Relaxed structures: ScZn2Se3F

Hydrostatic pressure was applied to ScZn2Se3F. The atoms and the lattice relaxed at each pressure.

ScZn2Se3F (P-6m2), unstable to distortion according to a learned potential, relaxed in r2SCAN (VASP):
{"group": "P-6m2", "cell": {"a": 3.767, "c": 10.021}, "sites": [["F", "1b", 0, 0, 0.5], ["Sc", "1f", "2/3", "1/3", 0.5], ["Se", "1e", "2/3", "1/3", 0], ["Se", "2h", "1/3", "2/3", 0.302], ["Zn", "2g", 0, 0, 0.1536]]}

ScZn2Se3F (P-6m2), unstable to distortion according to a learned potential, relaxed in PBE (GPAW):
{"group": "P-6m2", "cell": {"a": 3.787, "c": 10.096}, "sites": [["F", "1b", 0, 0, 0.5], ["Sc", "1f", "2/3", "1/3", 0.5], ["Se", "1e", "2/3", "1/3", 0], ["Se", "2h", "1/3", "2/3", 0.3022], ["Zn", "2g", 0, 0, 0.1538]]}

ScZn2Se3F (P-6m2), unstable to distortion according to a learned potential, relaxed in rev-vdW-DF2 (CP2K):
{"group": "P-6m2", "cell": {"a": 3.787, "c": 10.078}, "sites": [["F", "1b", 0, 0, 0.5], ["Sc", "1f", "2/3", "1/3", 0.5], ["Se", "1e", "2/3", "1/3", 0], ["Se", "2h", "1/3", "2/3", 0.3044], ["Zn", "2g", 0, 0, 0.155]]}

ScZn2Se3F (P-6m2), at 2 GPa, relaxed in r2SCAN (VASP):
{"group": "P-6m2", "cell": {"a": 3.742, "c": 9.948}, "sites": [["F", "1b", 0, 0, 0.5], ["Sc", "1f", "2/3", "1/3", 0.5], ["Se", "1e", "2/3", "1/3", 0], ["Se", "2h", "1/3", "2/3", 0.302], ["Zn", "2g", 0, 0, 0.1538]]}

ScZn2Se3F (P-6m2), at 2 GPa, relaxed in PBEsol (Quantum ESPRESSO):
{"group": "P-6m2", "cell": {"a": 3.706, "c": 9.847}, "sites": [["F", "1b", 0, 0, 0.5], ["Sc", "1f", "2/3", "1/3", 0.5], ["Se", "1e", "2/3", "1/3", 0], ["Se", "2h", "1/3", "2/3", 0.3019], ["Zn", "2g", 0, 0, 0.1537]]}

ScZn2Se3F (P-6m2), at 2 GPa, relaxed in rev-vdW-DF2 (CP2K):
{"group": "P-6m2", "cell": {"a": 3.76, "c": 9.992}, "sites": [["F", "1b", 0, 0, 0.5], ["Sc", "1f", "2/3", "1/3", 0.5], ["Se", "1e", "2/3", "1/3", 0], ["Se", "2h", "1/3", "2/3", 0.3043], ["Zn", "2g", 0, 0, 0.1551]]}

ScZn2Se3F (P-6m2), at 4 GPa, relaxed in r2SCAN (VASP):
{"group": "P-6m2", "cell": {"a": 3.72, "c": 9.876}, "sites": [["F", "1b", 0, 0, 0.5], ["Sc", "1f", "2/3", "1/3", 0.5], ["Se", "1e", "2/3", "1/3", 0], ["Se", "2h", "1/3", "2/3", 0.3019], ["Zn", "2g", 0, 0, 0.1537]]}

ScZn2Se3F (P-6m2), at 4 GPa, relaxed in PBEsol (Quantum ESPRESSO):
{"group": "P-6m2", "cell": {"a": 3.685, "c": 9.778}, "sites": [["F", "1b", 0, 0, 0.5], ["Sc", "1f", "2/3", "1/3", 0.5], ["Se", "1e", "2/3", "1/3", 0], ["Se", "2h", "1/3", "2/3", 0.3019], ["Zn", "2g", 0, 0, 0.1538]]}

ScZn2Se3F (P-6m2), at 4 GPa, relaxed in rev-vdW-DF2 (CP2K):
{"group": "P-6m2", "cell": {"a": 3.736, "c": 9.917}, "sites": [["F", "1b", 0, 0, 0.5], ["Sc", "1f", "2/3", "1/3", 0.5], ["Se", "1e", "2/3", "1/3", 0], ["Se", "2h", "1/3", "2/3", 0.3043], ["Zn", "2g", 0, 0, 0.1553]]}

ScZn2Se3F (P-6m2), at 8 GPa, relaxed in r2SCAN (VASP):
{"group": "P-6m2", "cell": {"a": 3.681, "c": 9.749}, "sites": [["F", "1b", 0, 0, 0.5], ["Sc", "1f", "2/3", "1/3", 0.5], ["Se", "1e", "2/3", "1/3", 0], ["Se", "2h", "1/3", "2/3", 0.3019], ["Zn", "2g", 0, 0, 0.1539]]}

ScZn2Se3F (P-6m2), at 8 GPa, relaxed in PBEsol (Quantum ESPRESSO):
{"group": "P-6m2", "cell": {"a": 3.646, "c": 9.651}, "sites": [["F", "1b", 0, 0, 0.5], ["Sc", "1f", "2/3", "1/3", 0.5], ["Se", "1e", "2/3", "1/3", 0], ["Se", "2h", "1/3", "2/3", 0.3019], ["Zn", "2g", 0, 0, 0.1538]]}

ScZn2Se3F (P-6m2), at 8 GPa, relaxed in PBE (GPAW):
{"group": "P-6m2", "cell": {"a": 3.694, "c": 9.789}, "sites": [["F", "1b", 0, 0, 0.5], ["Sc", "1f", "2/3", "1/3", 0.5], ["Se", "1e", "2/3", "1/3", 0], ["Se", "2h", "1/3", "2/3", 0.302], ["Zn", "2g", 0, 0, 0.1538]]}

ScZn2Se3F (P-6m2), at 8 GPa, relaxed in rev-vdW-DF2 (CP2K):
{"group": "P-6m2", "cell": {"a": 3.695, "c": 9.781}, "sites": [["F", "1b", 0, 0, 0.5], ["Sc", "1f", "2/3", "1/3", 0.5], ["Se", "1e", "2/3", "1/3", 0], ["Se", "2h", "1/3", "2/3", 0.3041], ["Zn", "2g", 0, 0, 0.1551]]}
